Relaxed structures from a DFT study of CNH2 adsorbed on Hf/N-terminated HfN(100)

They can include metastable forms and reference structures, such as a clean host or a free molecule. Learned potentials proposed many of the starting structures, and made any amorphous part.

A slab (CH2Hf40N41), relaxed in rev-vdW-DF2 with the first 40 atoms held:
84
Lattice="10.1277 0 0 0 10.1277 0 0 0 22.5" pbc="T T F"
N 0.01 0 6
Hf 5.074 0 6
N 3.048 1.013 6
Hf 8.112 1.013 6
Hf 1.023 2.026 6
N 6.087 2.026 6
Hf 4.061 3.038 6
N 9.125 3.038 6
N 2.035 4.051 6
Hf 7.099 4.051 6
Hf 0.01 5.064 6
N 5.074 5.064 6
Hf 3.048 6.077 6
N 8.112 6.077 6
N 1.023 7.089 6
Hf 6.087 7.089 6
N 4.061 8.102 6
Hf 9.125 8.102 6
Hf 2.035 9.115 6
N 7.099 9.115 6
Hf 0.01 0 8.265
N 5.074 0 8.265
Hf 3.048 1.013 8.265
N 8.112 1.013 8.265
N 1.023 2.026 8.265
Hf 6.087 2.026 8.265
N 4.061 3.038 8.265
Hf 9.125 3.038 8.265
Hf 2.035 4.051 8.265
N 7.099 4.051 8.265
N 0.01 5.064 8.265
Hf 5.074 5.064 8.265
N 3.048 6.077 8.265
Hf 8.112 6.077 8.265
Hf 1.023 7.089 8.265
N 6.087 7.089 8.265
Hf 4.061 8.102 8.265
N 9.125 8.102 8.265
N 2.035 9.115 8.265
Hf 7.099 9.115 8.265
N 0.006 0 10.548
Hf 5.078 0.003 10.511
Hf 8.119 1.014 10.528
Hf 1.021 2.021 10.515
Hf 4.066 3.047 10.516
Hf 7.094 4.055 10.525
Hf 0.017 5.071 10.537
Hf 3.048 6.055 10.511
Hf 6.087 7.081 10.53
Hf 9.127 8.104 10.53
Hf 2.024 9.097 10.54
N 7.098 9.116 10.547
N 3.052 1.01 10.559
N 6.09 2.027 10.559
N 9.126 3.042 10.56
N 2.03 4.045 10.569
N 5.075 5.063 10.62
N 8.113 6.076 10.561
N 1.02 7.085 10.579
N 4.06 8.101 10.566
N 2.996 6.111 12.625
Hf 0.009 0.015 12.708
Hf 3.046 0.994 12.703
Hf 6.088 2.014 12.711
Hf 9.121 3.04 12.715
Hf 8.098 6.077 12.715
Hf 4.12 8.148 12.709
Hf 7.118 9.115 12.705
N 4.074 3.003 12.792
Hf 2.056 3.994 12.77
N 0.013 5.069 12.844
Hf 5.093 5.057 12.845
Hf 0.944 7.136 12.799
N 6.084 7.091 12.839
N 5.081 10.124 12.844
N 8.114 1.018 12.857
N 1.025 2.027 12.853
N 7.088 4.05 12.865
N 9.12 8.109 12.88
N 2.047 9.111 12.855
C 3.117 5.68 14.015
N 2.115 6.502 14.823
H 2.555 7.217 15.416
H 1.605 5.883 15.461

A slab (CH2Hf40N41), relaxed in rev-vdW-DF2 with the first 40 atoms held:
84
Lattice="10.1277 0 0 0 10.1277 0 0 0 22.5" pbc="T T F"
N 0.01 0 6
Hf 5.074 0 6
N 3.048 1.013 6
Hf 8.112 1.013 6
Hf 1.023 2.026 6
N 6.087 2.026 6
Hf 4.061 3.038 6
N 9.125 3.038 6
N 2.035 4.051 6
Hf 7.099 4.051 6
Hf 0.01 5.064 6
N 5.074 5.064 6
Hf 3.048 6.077 6
N 8.112 6.077 6
N 1.023 7.089 6
Hf 6.087 7.089 6
N 4.061 8.102 6
Hf 9.125 8.102 6
Hf 2.035 9.115 6
N 7.099 9.115 6
Hf 0.01 0 8.265
N 5.074 0 8.265
Hf 3.048 1.013 8.265
N 8.112 1.013 8.265
N 1.023 2.026 8.265
Hf 6.087 2.026 8.265
N 4.061 3.038 8.265
Hf 9.125 3.038 8.265
Hf 2.035 4.051 8.265
N 7.099 4.051 8.265
N 0.01 5.064 8.265
Hf 5.074 5.064 8.265
N 3.048 6.077 8.265
Hf 8.112 6.077 8.265
Hf 1.023 7.089 8.265
N 6.087 7.089 8.265
Hf 4.061 8.102 8.265
N 9.125 8.102 8.265
N 2.035 9.115 8.265
Hf 7.099 9.115 8.265
Hf 8.121 1.008 10.516
Hf 1.001 2.026 10.511
Hf 4.042 3.051 10.54
Hf 7.095 4.053 10.515
Hf 0.017 5.057 10.538
N 5.073 5.067 10.547
Hf 3.05 6.074 10.53
Hf 6.088 7.082 10.529
N 4.062 8.104 10.547
Hf 9.129 8.108 10.525
Hf 2.027 9.115 10.53
Hf 5.076 10.123 10.511
N 0.009 -0.001 10.62
N 3.048 1.014 10.566
N 6.084 2.022 10.559
N 9.118 3.044 10.569
N 2.03 4.054 10.579
N 8.116 6.076 10.56
N 1.022 7.089 10.562
N 7.101 9.112 10.559
N 1.057 2.079 12.625
Hf 3.093 0.954 12.71
Hf 6.068 2.029 12.703
Hf 5.089 5.066 12.709
Hf 8.114 6.081 12.716
Hf 1.022 7.104 12.715
Hf 4.061 8.084 12.705
Hf 7.087 9.114 12.711
N 8.077 1 12.792
Hf 9.068 3.018 12.77
Hf 2.081 4.13 12.799
N 0.015 5.062 12.844
N 2.037 9.118 12.838
Hf 0.002 10.109 12.845
N 5.069 10.122 12.843
N 4.056 3.027 12.856
N 7.101 4.049 12.853
N 3.054 6.082 12.88
N 6.091 7.088 12.858
N 9.123 8.113 12.865
C 0.627 1.956 14.016
N 1.447 2.958 14.824
H 2.163 2.519 15.417
H 0.826 3.467 15.463

A slab (CH2Hf40N41), relaxed in rev-vdW-DF2 with the first 40 atoms held:
84
Lattice="10.1277 0 0 0 10.1277 0 0 0 22.5" pbc="T T F"
N 0.01 0 6
Hf 5.074 0 6
N 3.048 1.013 6
Hf 8.112 1.013 6
Hf 1.023 2.026 6
N 6.087 2.026 6
Hf 4.061 3.038 6
N 9.125 3.038 6
N 2.035 4.051 6
Hf 7.099 4.051 6
Hf 0.01 5.064 6
N 5.074 5.064 6
Hf 3.048 6.077 6
N 8.112 6.077 6
N 1.023 7.089 6
Hf 6.087 7.089 6
N 4.061 8.102 6
Hf 9.125 8.102 6
Hf 2.035 9.115 6
N 7.099 9.115 6
Hf 0.01 0 8.265
N 5.074 0 8.265
Hf 3.048 1.013 8.265
N 8.112 1.013 8.265
N 1.023 2.026 8.265
Hf 6.087 2.026 8.265
N 4.061 3.038 8.265
Hf 9.125 3.038 8.265
Hf 2.035 4.051 8.265
N 7.099 4.051 8.265
N 0.01 5.064 8.265
Hf 5.074 5.064 8.265
N 3.048 6.077 8.265
Hf 8.112 6.077 8.265
Hf 1.023 7.089 8.265
N 6.087 7.089 8.265
Hf 4.061 8.102 8.265
N 9.125 8.102 8.265
N 2.035 9.115 8.265
Hf 7.099 9.115 8.265
Hf 8.103 0.995 10.536
Hf 1.013 2.027 10.528
Hf 4.055 3.041 10.521
N 9.12 3.034 10.548
N 2.04 4.055 10.549
Hf 7.105 4.051 10.521
Hf 0.019 5.064 10.529
Hf 3.056 6.095 10.535
Hf 6.08 7.116 10.525
Hf 9.112 8.113 10.533
Hf 2.051 9.104 10.534
Hf 5.08 10.105 10.511
N 3.05 1.011 10.56
N 6.08 2.021 10.559
N 5.08 5.07 10.559
N 8.11 6.08 10.559
N 1.02 7.093 10.564
N 4.065 8.106 10.59
N 7.095 9.113 10.589
N 0.013 10.126 10.563
Hf 0.002 0.001 12.719
N 5.046 0.079 12.717
Hf 3.037 1.026 12.707
Hf 6.09 2.035 12.705
Hf 9.129 3.036 12.705
Hf 2.03 4.052 12.706
Hf 5.071 5.046 12.707
Hf 8.13 6.058 12.708
N 6.118 7 12.729
Hf 1.033 7.09 12.721
N 4.059 3.038 12.848
N 7.104 4.045 12.847
N 8.103 1.01 12.858
N 1.017 2.023 12.857
N 0.017 5.065 12.859
N 3.062 6.083 12.856
Hf 4.1 8.121 12.886
N 9.118 8.098 12.855
N 2.039 9.121 12.857
Hf 7.058 9.103 12.886
C 5.652 8.397 14.616
N 5.823 7.883 15.819
H 5.082 7.391 16.33
H 6.713 7.933 16.328

A slab (CH2Hf40N41), relaxed in rev-vdW-DF2 with the first 40 atoms held:
84
Lattice="10.1277 0 0 0 10.1277 0 0 0 22.5" pbc="T T F"
N 0.01 0 6
Hf 5.074 0 6
N 3.048 1.013 6
Hf 8.112 1.013 6
Hf 1.023 2.026 6
N 6.087 2.026 6
Hf 4.061 3.038 6
N 9.125 3.038 6
N 2.035 4.051 6
Hf 7.099 4.051 6
Hf 0.01 5.064 6
N 5.074 5.064 6
Hf 3.048 6.077 6
N 8.112 6.077 6
N 1.023 7.089 6
Hf 6.087 7.089 6
N 4.061 8.102 6
Hf 9.125 8.102 6
Hf 2.035 9.115 6
N 7.099 9.115 6
Hf 0.01 0 8.265
N 5.074 0 8.265
Hf 3.048 1.013 8.265
N 8.112 1.013 8.265
N 1.023 2.026 8.265
Hf 6.087 2.026 8.265
N 4.061 3.038 8.265
Hf 9.125 3.038 8.265
Hf 2.035 4.051 8.265
N 7.099 4.051 8.265
N 0.01 5.064 8.265
Hf 5.074 5.064 8.265
N 3.048 6.077 8.265
Hf 8.112 6.077 8.265
Hf 1.023 7.089 8.265
N 6.087 7.089 8.265
Hf 4.061 8.102 8.265
N 9.125 8.102 8.265
N 2.035 9.115 8.265
Hf 7.099 9.115 8.265
N 3.05 1.015 10.549
Hf 8.111 1.008 10.511
Hf 1.027 2.039 10.539
Hf 4.055 3.041 10.524
Hf 7.105 4.055 10.516
Hf 10.123 5.052 10.513
Hf 3.041 6.064 10.54
Hf 6.093 7.085 10.525
Hf 9.116 8.097 10.529
Hf 2.04 9.121 10.521
Hf 5.072 10.123 10.527
N 0.01 0.004 10.558
N 6.086 2.025 10.553
N 9.123 3.029 10.568
N 2.035 4.051 10.58
N 5.078 5.061 10.562
N 8.113 6.075 10.62
N 1.021 7.088 10.561
N 4.063 8.098 10.552
N 7.093 9.112 10.56
N 0.066 5.049 12.631
Hf 0.009 0.007 12.708
Hf 3.046 0.99 12.708
Hf 6.064 2.015 12.702
Hf 5.08 5.067 12.711
Hf 1.037 7.168 12.704
Hf 4.066 8.098 12.711
Hf 7.101 9.119 12.716
N 8.103 1.017 12.849
N 1.018 2.034 12.844
Hf 9.07 3.015 12.769
Hf 2.113 4.017 12.801
N 7.066 4.043 12.79
Hf 8.099 6.088 12.847
N 9.129 8.104 12.838
N 4.064 3.031 12.868
N 3.044 6.08 12.856
N 6.1 7.083 12.866
N 2.038 9.119 12.861
N 5.077 10.121 12.857
C 9.771 4.862 14.019
N 0.904 4.571 14.828
H 1.203 5.356 15.421
H 0.723 3.789 15.467

A slab (CH2Hf40N41), relaxed in rev-vdW-DF2 with the first 40 atoms held:
84
Lattice="10.1277 0 0 0 10.1277 0 0 0 22.5" pbc="T T F"
N 0.01 0 6
Hf 5.074 0 6
N 3.048 1.013 6
Hf 8.112 1.013 6
Hf 1.023 2.026 6
N 6.087 2.026 6
Hf 4.061 3.038 6
N 9.125 3.038 6
N 2.035 4.051 6
Hf 7.099 4.051 6
Hf 0.01 5.064 6
N 5.074 5.064 6
Hf 3.048 6.077 6
N 8.112 6.077 6
N 1.023 7.089 6
Hf 6.087 7.089 6
N 4.061 8.102 6
Hf 9.125 8.102 6
Hf 2.035 9.115 6
N 7.099 9.115 6
Hf 0.01 0 8.265
N 5.074 0 8.265
Hf 3.048 1.013 8.265
N 8.112 1.013 8.265
N 1.023 2.026 8.265
Hf 6.087 2.026 8.265
N 4.061 3.038 8.265
Hf 9.125 3.038 8.265
Hf 2.035 4.051 8.265
N 7.099 4.051 8.265
N 0.01 5.064 8.265
Hf 5.074 5.064 8.265
N 3.048 6.077 8.265
Hf 8.112 6.077 8.265
Hf 1.023 7.089 8.265
N 6.087 7.089 8.265
Hf 4.061 8.102 8.265
N 9.125 8.102 8.265
N 2.035 9.115 8.265
Hf 7.099 9.115 8.265
Hf 8.104 0.994 10.536
Hf 1.014 2.026 10.529
Hf 4.056 3.039 10.521
N 9.12 3.034 10.549
Hf 7.105 4.049 10.521
N 2.041 4.055 10.548
Hf 0.019 5.062 10.527
Hf 3.058 6.095 10.536
Hf 6.081 7.111 10.511
Hf 9.11 8.113 10.534
Hf 2.049 9.104 10.533
Hf 5.081 10.101 10.526
N 3.051 1.009 10.559
N 6.081 2.019 10.559
N 5.081 5.068 10.559
N 8.11 6.078 10.56
N 1.02 7.091 10.563
N 4.065 8.104 10.589
N 7.095 9.111 10.589
N 0.013 10.124 10.564
N 5.043 0.088 12.728
Hf 3.03 1.031 12.707
Hf 6.09 2.043 12.707
Hf 9.131 3.037 12.706
Hf 2.031 4.053 12.705
Hf 5.071 5.054 12.706
Hf 8.124 6.062 12.707
N 6.115 7.01 12.717
Hf 1.031 7.089 12.719
Hf 0 10.126 12.721
N 4.057 3.044 12.847
N 7.102 4.051 12.848
N 8.099 1.006 12.857
N 1.016 2.024 12.859
N 0.016 5.066 12.857
N 3.058 6.079 12.858
Hf 4.103 8.113 12.886
N 9.122 8.096 12.857
N 2.042 9.119 12.856
Hf 7.06 9.095 12.886
C 5.511 8.815 14.617
N 5.344 9.318 15.825
H 4.456 9.262 16.338
H 6.088 9.804 16.338
